Relaxed structures from a DFT study of gaseous WF2(NH2); name: amidodifluorotungsten

They can include metastable forms and fragments. An ion may have rearranged or come apart. Learned potentials proposed many of the starting structures.

The neutral form of WF2(NH2) (2 F, 2 H, 1 N and 1 W atoms, doublet), relaxed in ωB97X-D3(BJ):
6
pbc="F F F"
W 0.141 -0.413 -0.802
F 0.612 -2.176 -0.57
F -0.124 0.744 -2.207
N -0.152 0.446 0.864
H 0.571 0.928 1.382
H -1.049 0.471 1.334

The cation of WF2(NH2) (2 F, 2 H, 1 N and 1 W atoms, charge +1, triplet), relaxed in ωB97X-D3(BJ):
6
pbc="F F F"
W 0.143 -0.513 -0.746
F 0.606 -2.198 -0.273
F -0.079 0.482 -2.242
N -0.161 0.529 0.776
H 0.558 1.066 1.255
H -1.067 0.635 1.229

The anion of WF2(NH2) (2 F, 2 H, 1 N and 1 W atoms, charge -1, triplet), relaxed in ωB97X-D3(BJ):
6
pbc="F F F"
W 0.126 -0.381 -0.732
F 0.645 -2.232 -0.804
F -0.084 0.568 -2.393
N -0.172 0.51 0.979
H 0.55 0.997 1.494
H -1.065 0.537 1.455
